Relaxed surfaces of ZrSiO4 (I41/amd)

Miller indices refer to the conventional cell with roughly a = 6.6 Å, c = 6.0 Å. A slab's termination, or an adsorbate's site, needn't be the most stable one. Unless it was free, the lattice is the bulk crystal's, which may come from another functional.

A (100) slab with NH3 added as an adsorbate (H3NO24Si6Zr6), relaxed in r2SCAN with the first 22 atoms held:
40
Lattice="5.9887 0 0 0 6.6236 0 0 0 24.0614" pbc="T T F"
O 0.495 1.656 6.306
O 5.494 4.968 6.306
O 4.13 0.467 7.342
O 4.13 2.845 7.342
O 1.859 3.778 7.342
O 1.859 6.157 7.342
Si 5.268 1.656 7.36
Si 0.721 4.968 7.36
Zr 2.178 1.656 7.518
Zr 3.811 4.968 7.518
O 0.251 1.656 8.708
O 5.738 4.968 8.708
O 2.639 1.656 9.564
O 3.35 4.968 9.564
O 4.789 0.431 10.781
Zr 0.705 1.656 10.781
Si 3.724 1.656 10.781
O 4.789 2.881 10.781
O 1.2 3.742 10.781
Si 2.265 4.968 10.781
Zr 5.283 4.968 10.781
O 1.2 6.193 10.781
O 2.646 1.656 11.999
O 3.348 4.968 11.998
O 5.719 4.969 12.847
O 0.251 1.656 12.869
Zr 2.208 1.657 14.021
O 1.874 3.763 14.117
Si 0.763 4.969 14.132
Zr 3.831 4.969 14.09
O 1.874 6.175 14.117
Si 5.302 1.657 14.232
O 4.159 0.47 14.286
O 4.16 2.845 14.283
O 0.539 1.658 15.285
O 5.636 4.968 15.28
N 3.244 4.973 16.406
H 2.269 4.92 16.679
H 3.756 4.196 16.809
H 3.656 5.814 16.795
